Relaxed structures from a DFT study of an adlayer of CH on Si-terminated HfSi(210) (axes b < c < a)

They can include metastable forms and reference structures, such as a clean host or a free molecule. Learned potentials proposed many of the starting structures, and made any amorphous part.

A slab (C9H9Hf24Si24), relaxed in rev-vdW-DF2 with the first 20 atoms held:
66
Lattice="11.48 0 0 -4.7718 9.3161 0 0 0 20" pbc="T T F"
Si 0.788 1.233 6
Si 4.815 4.577 6
Si -1.598 5.891 6
Si 2.429 9.235 6
Hf 9.566 1.217 6.156
Hf 3.223 2.393 6.156
Hf 7.18 5.875 6.156
Hf 0.837 7.051 6.156
Hf 6.514 2.595 6.669
Hf 0.172 3.771 6.669
Hf 4.129 7.253 6.669
Hf -2.214 8.428 6.669
Si 4.923 0.411 6.825
Si 8.95 3.754 6.825
Si 2.537 5.069 6.825
Si 6.564 8.412 6.825
Si 2.329 3.303 8.543
Si 7.395 4.618 8.543
Si -0.057 7.961 8.543
Si 5.009 9.276 8.543
Hf 0.744 1.107 8.678
Hf 4.673 4.604 8.71
Hf -1.64 5.779 8.72
Hf 2.302 9.269 8.724
Hf 4.052 1.327 9.237
Si 6.465 2.492 9.34
Hf 9.12 2.512 9.284
Si 0.041 3.803 9.315
Hf 1.634 5.976 9.277
Hf 6.818 7.169 9.326
Si 4.101 7.122 9.379
Si -2.32 8.489 9.358
Si -0.299 2.03 10.94
Si 4.901 3.306 11.036
Si 2.567 7.945 11.045
Si -2.429 6.76 11.054
Hf 2.243 3.477 11.277
Hf 7.507 4.521 11.259
Hf -0.138 8.116 11.34
Hf 4.964 9.103 11.377
Hf 1.541 0.327 11.629
Hf 6.697 1.275 11.78
Hf -0.607 4.755 11.792
Hf 4.615 5.89 11.808
Si 3.887 1.359 12.045
Si 9.08 2.552 12.126
Si 6.906 7.3 12.115
Si 1.804 5.998 12.188
C 0.641 2.609 12.428
C 5.982 3.722 12.489
C -2.806 7.744 12.654
C 8.626 0.986 12.889
C 9.098 4.233 12.856
C 3.051 4.834 12.857
C 0.183 6.467 12.865
C 5.162 0.394 12.974
C 5.329 7.651 12.98
H 0.265 2.426 13.446
H 5.595 3.487 13.489
H -2.374 7.339 13.575
H 8.871 4.376 13.923
H 3.235 4.563 13.907
H 0.013 6.691 13.928
H 4.997 0.172 14.036
H 8.578 0.795 13.969
H 5.126 7.633 14.06

A slab (C10H10Hf24Si24), relaxed in rev-vdW-DF2 with the first 20 atoms held:
68
Lattice="11.48 0 0 -4.7718 9.3161 0 0 0 20" pbc="T T F"
Si 0.788 1.233 6
Si 4.815 4.577 6
Si -1.598 5.891 6
Si 2.429 9.235 6
Hf 9.566 1.217 6.156
Hf 3.223 2.393 6.156
Hf 7.18 5.875 6.156
Hf 0.837 7.051 6.156
Hf 6.514 2.595 6.669
Hf 0.172 3.771 6.669
Hf 4.129 7.253 6.669
Hf -2.214 8.428 6.669
Si 4.923 0.411 6.825
Si 8.95 3.754 6.825
Si 2.537 5.069 6.825
Si 6.564 8.412 6.825
Si 2.329 3.303 8.543
Si 7.395 4.618 8.543
Si -0.057 7.961 8.543
Si 5.009 9.276 8.543
Hf 0.76 1.112 8.671
Hf 4.663 4.613 8.701
Hf -1.645 5.777 8.699
Hf 2.306 9.271 8.73
Hf 4.032 1.33 9.277
Si 6.471 2.491 9.341
Hf 9.124 2.505 9.279
Si 0.026 3.799 9.322
Hf 1.625 5.968 9.306
Hf 6.799 7.162 9.318
Si -2.316 8.476 9.305
Si 4.093 7.127 9.391
Si -0.258 1.992 10.927
Si 4.872 3.277 10.981
Si -2.479 6.819 11
Si 2.601 7.969 11.059
Hf 7.542 4.517 11.296
Hf -0.09 8.136 11.284
Hf 2.099 3.446 11.37
Hf 4.979 9.082 11.387
Hf 1.634 0.223 11.595
Hf -0.665 4.962 11.72
Hf 6.897 1.374 11.813
Hf 4.585 5.817 11.806
Si 4.028 1.28 12.13
Si 6.876 7.254 12.123
Si 1.765 6.035 12.196
Si 9.384 2.747 12.445
C 5.916 3.707 12.447
C -0.099 2.982 12.515
C -2.849 7.686 12.664
C 5.368 0.304 12.866
C 8.756 1.113 12.917
C 2.48 1.796 12.856
C 8.886 4.473 12.904
C 2.979 4.87 12.886
C 0.159 6.553 12.881
C 5.293 7.603 12.965
H 0.182 2.487 13.45
H 5.565 3.498 13.467
H -2.386 7.258 13.556
H 2.304 1.996 13.92
H 3.13 4.608 13.943
H -2.389 4.806 13.934
H 0.012 6.877 13.92
H 5.441 0.141 13.951
H 8.733 0.788 13.969
H 5.056 7.547 14.037

A slab (C10H10Hf24Si24), relaxed in rev-vdW-DF2 with the first 20 atoms held:
68
Lattice="11.48 0 0 -4.7718 9.3161 0 0 0 20" pbc="T T F"
Si 0.788 1.233 6
Si 4.815 4.577 6
Si -1.598 5.891 6
Si 2.429 9.235 6
Hf 9.566 1.217 6.156
Hf 3.223 2.393 6.156
Hf 7.18 5.875 6.156
Hf 0.837 7.051 6.156
Hf 6.514 2.595 6.669
Hf 0.172 3.771 6.669
Hf 4.129 7.253 6.669
Hf -2.214 8.428 6.669
Si 4.923 0.411 6.825
Si 8.95 3.754 6.825
Si 2.537 5.069 6.825
Si 6.564 8.412 6.825
Si 2.329 3.303 8.543
Si 7.395 4.618 8.543
Si -0.057 7.961 8.543
Si 5.009 9.276 8.543
Hf 0.765 1.102 8.678
Hf 4.671 4.591 8.723
Hf -1.658 5.773 8.725
Hf 2.312 9.314 8.686
Hf 4.047 1.329 9.264
Si 6.491 2.499 9.318
Hf 9.169 2.504 9.288
Hf 1.627 5.955 9.325
Hf 6.764 7.158 9.298
Si -2.331 8.465 9.297
Si 0.052 3.81 9.361
Si 4.073 7.121 9.352
Si -0.19 1.959 10.939
Si 2.488 8.042 10.929
Si 5.069 3.244 11.056
Si -2.518 6.872 11.052
Hf 7.535 4.519 11.298
Hf -0.137 8.142 11.292
Hf 2.169 3.435 11.418
Hf 5.006 9.02 11.364
Hf 1.671 0.19 11.686
Hf 6.982 1.31 11.723
Hf -0.653 5.034 11.825
Hf 4.564 5.798 11.804
Si 4.152 1.313 12.118
Si 6.853 7.213 12.153
Si 9.4 2.754 12.357
Si 1.943 6.086 12.441
C -0.034 3.005 12.455
C 3.356 7.558 12.485
C 5.446 0.218 12.807
C 8.78 1.148 12.883
C 2.574 1.711 12.879
C 8.924 4.447 12.902
C 3.008 4.671 12.95
C 6.34 5.66 12.933
C 6.661 8.893 12.859
C 0.275 6.585 12.954
H 0.184 2.521 13.416
H 3.121 8.045 13.439
H 5.669 0.089 13.877
H 8.868 0.796 13.922
H 2.453 2.021 13.923
H -2.369 4.846 13.913
H 6.593 9.087 13.939
H 3.364 4.492 13.977
H 6.583 5.411 13.972
H 0.069 6.918 13.982

A slab (C10H10Hf24Si24), relaxed in rev-vdW-DF2 with the first 20 atoms held:
68
Lattice="11.48 0 0 -4.7718 9.3161 0 0 0 20" pbc="T T F"
Si 0.788 1.233 6
Si 4.815 4.577 6
Si -1.598 5.891 6
Si 2.429 9.235 6
Hf 9.566 1.217 6.156
Hf 3.223 2.393 6.156
Hf 7.18 5.875 6.156
Hf 0.837 7.051 6.156
Hf 6.514 2.595 6.669
Hf 0.172 3.771 6.669
Hf 4.129 7.253 6.669
Hf -2.214 8.428 6.669
Si 4.923 0.411 6.825
Si 8.95 3.754 6.825
Si 2.537 5.069 6.825
Si 6.564 8.412 6.825
Si 2.329 3.303 8.543
Si 7.395 4.618 8.543
Si -0.057 7.961 8.543
Si 5.009 9.276 8.543
Hf 0.767 1.102 8.683
Hf 4.666 4.606 8.695
Hf -1.663 5.777 8.727
Hf 2.312 9.293 8.709
Hf 4.024 1.309 9.262
Si 6.48 2.489 9.32
Hf 9.159 2.498 9.281
Hf 1.652 5.959 9.346
Hf 6.796 7.167 9.251
Si -2.323 8.462 9.297
Si 0.045 3.813 9.359
Si 4.098 7.125 9.376
Si -0.221 1.954 10.95
Si 4.863 3.221 10.955
Si 2.523 8.07 10.984
Si -2.476 6.878 11.085
Hf 7.641 4.544 11.311
Hf -0.111 8.104 11.278
Hf 2.132 3.401 11.396
Hf 5.014 9.015 11.39
Hf 1.574 0.119 11.689
Hf 4.636 5.689 11.733
Hf 6.924 1.45 11.813
Hf -0.562 5.048 11.81
Si 4.052 1.198 12.099
Si 6.866 7.065 12.073
Si 9.434 2.79 12.428
C 5.99 3.625 12.362
C -0.052 3.001 12.487
Si 2.038 6.056 12.478
C 3.438 7.482 12.482
C 5.432 0.231 12.8
C 8.773 1.168 12.89
C 2.513 1.673 12.87
C 8.983 4.537 12.922
C 3.079 4.619 12.939
C 6.646 8.698 12.919
C 0.356 6.573 12.961
H 0.198 2.499 13.43
H 5.679 3.447 13.403
H 3.289 7.949 13.465
H 5.635 0.086 13.872
H 8.803 0.82 13.936
H 2.391 1.948 13.925
H 3.338 4.268 13.948
H -2.215 4.937 13.91
H 0.143 6.916 13.984
H 6.533 8.773 14.009

A slab (C10H10Hf24Si24), relaxed in rev-vdW-DF2 with the first 20 atoms held:
68
Lattice="11.48 0 0 -4.7718 9.3161 0 0 0 20" pbc="T T F"
Si 0.788 1.233 6
Si 4.815 4.577 6
Si -1.598 5.891 6
Si 2.429 9.235 6
Hf 9.566 1.217 6.156
Hf 3.223 2.393 6.156
Hf 7.18 5.875 6.156
Hf 0.837 7.051 6.156
Hf 6.514 2.595 6.669
Hf 0.172 3.771 6.669
Hf 4.129 7.253 6.669
Hf -2.214 8.428 6.669
Si 4.923 0.411 6.825
Si 8.95 3.754 6.825
Si 2.537 5.069 6.825
Si 6.564 8.412 6.825
Si 2.329 3.303 8.543
Si 7.395 4.618 8.543
Si -0.057 7.961 8.543
Si 5.009 9.276 8.543
Hf 0.746 1.113 8.735
Hf 4.697 4.584 8.727
Hf -1.652 5.758 8.707
Hf 2.314 9.259 8.681
Hf 4.026 1.347 9.227
Hf 9.159 2.482 9.244
Si 6.497 2.457 9.29
Hf 1.645 5.981 9.324
Si 4.107 7.116 9.33
Hf 6.789 7.164 9.282
Si 0.056 3.803 9.399
Si -2.304 8.488 9.376
Si 5.011 3.168 11.039
Si -2.588 6.72 10.99
Si 2.647 8.008 11.02
Si -0.107 2.085 11.094
Hf 7.48 4.399 11.259
Hf -0.072 8.143 11.289
Hf 5.131 9.164 11.297
Hf 2.211 3.383 11.38
Hf 6.876 1.181 11.697
Hf 4.441 5.726 11.664
Hf -0.74 4.915 11.819
Hf 1.774 0.092 11.94
Si 9.234 2.514 12.131
Si 1.708 5.985 12.099
Si 6.713 7.116 12.098
C -1.652 7.314 12.482
C 4.085 3.623 12.671
C 3.055 7.144 12.676
C 5.098 0.512 12.795
C 6.319 5.524 12.809
C 8.667 0.943 12.855
C 9.003 4.175 12.86
C 6.65 8.742 12.877
C 1.03 4.537 12.977
Si 3.893 1.834 13.082
C 2.147 1.565 13.368
H 4.552 4.246 13.464
H -2.002 7.051 13.492
H 3.038 7.727 13.602
H 0.386 9.144 13.674
H 6.49 5.198 13.842
H 8.904 0.645 13.885
H 8.955 4.376 13.94
H 6.595 8.916 13.959
H 1.609 2.227 14.052
H 1.169 4.392 14.056

A slab (C12H12Hf24Si24), relaxed in rev-vdW-DF2 with the first 20 atoms held:
72
Lattice="11.48 0 0 -4.7718 9.3161 0 0 0 20" pbc="T T F"
Si 0.788 1.233 6
Si 4.815 4.577 6
Si -1.598 5.891 6
Si 2.429 9.235 6
Hf 9.566 1.217 6.156
Hf 3.223 2.393 6.156
Hf 7.18 5.875 6.156
Hf 0.837 7.051 6.156
Hf 6.514 2.595 6.669
Hf 0.172 3.771 6.669
Hf 4.129 7.253 6.669
Hf -2.214 8.428 6.669
Si 4.923 0.411 6.825
Si 8.95 3.754 6.825
Si 2.537 5.069 6.825
Si 6.564 8.412 6.825
Si 2.329 3.303 8.543
Si 7.395 4.618 8.543
Si -0.057 7.961 8.543
Si 5.009 9.276 8.543
Hf 0.763 1.101 8.684
Hf 4.691 4.639 8.679
Hf -1.623 5.759 8.684
Hf 2.305 9.297 8.679
Hf 4.001 1.301 9.294
Si 6.452 2.475 9.346
Hf 9.132 2.488 9.298
Si 0.036 3.795 9.345
Hf 1.615 5.958 9.294
Si 4.066 7.133 9.345
Hf 6.746 7.146 9.298
Si -2.35 8.453 9.345
Si -0.223 1.965 10.906
Si 4.814 3.334 10.904
Si -2.609 6.624 10.906
Si 2.429 7.992 10.903
Hf 2.119 3.464 11.345
Hf 7.406 4.357 11.348
Hf -0.266 8.123 11.345
Hf 5.02 9.014 11.348
Hf 1.714 0.325 11.837
Hf 7.006 1.204 11.839
Hf -0.673 4.983 11.838
Hf 4.62 5.864 11.837
Si 1.955 6.062 12.35
Si 4.341 1.404 12.351
Si 9.415 2.705 12.352
C 0.03 2.963 12.443
C 5.769 2.953 12.442
Si 7.029 7.364 12.352
C -2.354 7.621 12.443
C 3.383 7.612 12.443
C 3.075 4.692 12.848
C 5.461 0.034 12.851
C 2.707 1.832 12.948
C 8.956 4.412 12.854
C 0.321 6.489 12.947
C 6.57 9.071 12.853
C 8.806 1.129 12.951
C 6.419 5.789 12.95
H 0.218 2.523 13.43
H 5.519 3.366 13.426
H -2.168 7.178 13.429
H 3.13 8.024 13.427
H 11.354 0.145 13.883
H 3.394 4.473 13.88
H 8.964 4.801 13.884
H 1.004 9.128 13.883
H 8.98 0.774 13.975
H 2.516 2.179 13.972
H 6.589 5.432 13.975
H 0.131 6.835 13.972

A slab (C12H12Hf24Si24), relaxed in rev-vdW-DF2 with the first 20 atoms held:
72
Lattice="11.48 0 0 -4.7718 9.3161 0 0 0 20" pbc="T T F"
Si 0.788 1.233 6
Si 4.815 4.577 6
Si -1.598 5.891 6
Si 2.429 9.235 6
Hf 9.566 1.217 6.156
Hf 3.223 2.393 6.156
Hf 7.18 5.875 6.156
Hf 0.837 7.051 6.156
Hf 6.514 2.595 6.669
Hf 0.172 3.771 6.669
Hf 4.129 7.253 6.669
Hf -2.214 8.428 6.669
Si 4.923 0.411 6.825
Si 8.95 3.754 6.825
Si 2.537 5.069 6.825
Si 6.564 8.412 6.825
Si 2.329 3.303 8.543
Si 7.395 4.618 8.543
Si -0.057 7.961 8.543
Si 5.009 9.276 8.543
Hf 0.731 1.143 8.735
Hf 4.708 4.59 8.733
Hf -1.655 5.801 8.735
Hf 2.322 9.248 8.733
Hf 4.008 1.363 9.305
Si 6.455 2.473 9.33
Hf 9.188 2.457 9.302
Si 0.035 3.802 9.332
Hf 1.622 6.021 9.305
Si 4.069 7.131 9.33
Hf 6.802 7.115 9.302
Si -2.351 8.46 9.332
Si -0.246 1.579 11.182
Si 4.488 3.538 11.181
Si -2.632 6.237 11.182
Si 2.102 8.196 11.18
Hf 1.917 3.203 11.256
Hf 7.074 4.342 11.257
Hf -0.469 7.861 11.256
Hf 4.688 9.001 11.257
Hf 1.951 0.311 11.775
Hf 7.131 1.401 11.774
Hf -0.435 4.969 11.775
Hf 4.745 6.059 11.774
Si 4.465 1.22 12.217
Si 9.34 2.911 12.209
Si 2.079 5.878 12.217
Si 6.954 7.569 12.21
C 5.631 2.815 12.448
C 3.245 7.473 12.448
C 11.278 0.076 12.482
C -0.163 2.927 12.451
C 3.298 4.45 12.486
C 8.892 4.734 12.482
C -2.549 7.585 12.451
C 0.912 9.108 12.486
C 8.688 1.424 13.102
C 2.875 1.562 13.105
C 6.302 6.081 13.101
C 0.489 6.219 13.105
H 11.172 0.466 13.505
H 0.073 2.602 13.474
H 5.51 3.199 13.471
H 3.555 4.133 13.508
H 8.786 5.124 13.505
H -2.312 7.261 13.474
H 3.124 7.857 13.471
H 1.168 8.791 13.508
H 9.11 1.203 14.089
H 2.937 2.035 14.092
H 6.724 5.859 14.088
H 0.552 6.692 14.092

A slab (C12H12Hf24Si24), relaxed in rev-vdW-DF2 with the first 20 atoms held:
72
Lattice="11.48 0 0 -4.7718 9.3161 0 0 0 20" pbc="T T F"
Si 0.788 1.233 6
Si 4.815 4.577 6
Si -1.598 5.891 6
Si 2.429 9.235 6
Hf 9.566 1.217 6.156
Hf 3.223 2.393 6.156
Hf 7.18 5.875 6.156
Hf 0.837 7.051 6.156
Hf 6.514 2.595 6.669
Hf 0.172 3.771 6.669
Hf 4.129 7.253 6.669
Hf -2.214 8.428 6.669
Si 4.923 0.411 6.825
Si 8.95 3.754 6.825
Si 2.537 5.069 6.825
Si 6.564 8.412 6.825
Si 2.329 3.303 8.543
Si 7.395 4.618 8.543
Si -0.057 7.961 8.543
Si 5.009 9.276 8.543
Hf 0.763 1.101 8.684
Hf 4.691 4.639 8.678
Hf -1.623 5.759 8.683
Hf 2.306 9.297 8.678
Hf 4 1.3 9.294
Si 6.452 2.475 9.345
Hf 9.132 2.488 9.299
Si 0.036 3.794 9.345
Hf 1.614 5.958 9.294
Si 4.066 7.133 9.346
Hf 6.745 7.146 9.297
Si -2.351 8.453 9.344
Si -0.224 1.964 10.906
Si 4.814 3.333 10.903
Si -2.609 6.622 10.904
Si 2.427 7.991 10.903
Hf 2.119 3.463 11.346
Hf 7.406 4.356 11.349
Hf -0.267 8.122 11.346
Hf 5.019 9.013 11.348
Hf 1.712 0.324 11.839
Hf 7.005 1.203 11.837
Hf -0.676 4.983 11.84
Hf 4.619 5.861 11.838
Si 7.028 7.361 12.348
Si 4.34 1.405 12.351
Si 9.414 2.703 12.353
C 0.029 2.961 12.443
C 5.766 2.952 12.442
Si 1.954 6.061 12.351
C -2.356 7.619 12.443
C 3.38 7.608 12.441
C 5.459 0.034 12.85
C 2.705 1.83 12.949
C 8.954 4.409 12.857
C 3.074 4.691 12.85
C 0.32 6.488 12.949
C 6.569 9.068 12.853
C 8.803 1.127 12.951
C 6.418 5.787 12.951
H 0.218 2.521 13.429
H 5.517 3.365 13.426
H -2.17 7.177 13.429
H 3.131 8.022 13.426
H 11.348 0.136 13.885
H 3.389 4.47 13.883
H 8.961 4.793 13.889
H 1.001 9.129 13.882
H 8.974 0.77 13.975
H 2.517 2.179 13.972
H 6.592 5.432 13.975
H 0.131 6.838 13.972

A slab (C12H12Hf24Si24), relaxed in rev-vdW-DF2 with the first 20 atoms held:
72
Lattice="11.48 0 0 -4.7718 9.3161 0 0 0 20" pbc="T T F"
Si 0.788 1.233 6
Si 4.815 4.577 6
Si -1.598 5.891 6
Si 2.429 9.235 6
Hf 9.566 1.217 6.156
Hf 3.223 2.393 6.156
Hf 7.18 5.875 6.156
Hf 0.837 7.051 6.156
Hf 6.514 2.595 6.669
Hf 0.172 3.771 6.669
Hf 4.129 7.253 6.669
Hf -2.214 8.428 6.669
Si 4.923 0.411 6.825
Si 8.95 3.754 6.825
Si 2.537 5.069 6.825
Si 6.564 8.412 6.825
Si 2.329 3.303 8.543
Si 7.395 4.618 8.543
Si -0.057 7.961 8.543
Si 5.009 9.276 8.543
Hf 0.764 1.105 8.681
Hf 4.712 4.596 8.729
Hf -1.654 5.79 8.745
Hf 2.325 9.255 8.725
Hf 9.126 2.481 9.228
Hf 3.986 1.345 9.307
Si 6.426 2.465 9.33
Si 0.032 3.791 9.33
Hf 1.643 6.008 9.316
Hf 6.819 7.116 9.349
Si -2.346 8.448 9.345
Si 4.087 7.154 9.356
Si -0.312 1.917 10.864
Si 2.163 8.155 11.142
Hf 2.015 3.213 11.245
Si 4.554 3.523 11.194
Si -2.565 6.165 11.211
Hf 7.112 4.311 11.258
Hf -0.481 7.86 11.281
Hf 4.933 9.021 11.344
Hf 1.643 0.277 11.833
Hf 7.115 1.354 11.755
Hf -0.349 4.899 11.828
Hf 4.782 6.056 11.77
Si 4.403 1.196 12.154
Si 9.368 2.851 12.164
Si 2.135 5.881 12.224
C -2.507 7.563 12.437
C 0.022 2.834 12.457
C 5.654 2.755 12.464
C 3.355 4.461 12.5
C 8.997 4.658 12.48
Si 7.019 7.379 12.524
C 3.298 7.498 12.453
C 0.904 9.086 12.462
C 6.449 9.075 12.9
C 8.784 1.338 12.989
C 2.815 1.557 12.983
C 6.345 5.788 13.104
C 0.534 6.231 13.104
H 0.107 2.296 13.407
H -2.132 7.316 13.447
H 5.505 3.124 13.488
H 3.608 4.154 13.526
H 8.899 5.013 13.519
H 3.171 7.873 13.477
H 1.162 8.807 13.496
H 11.164 0.242 13.886
H 9.079 1.117 14.02
H 2.779 2.007 13.984
H 6.608 5.394 14.093
H 0.602 6.724 14.081
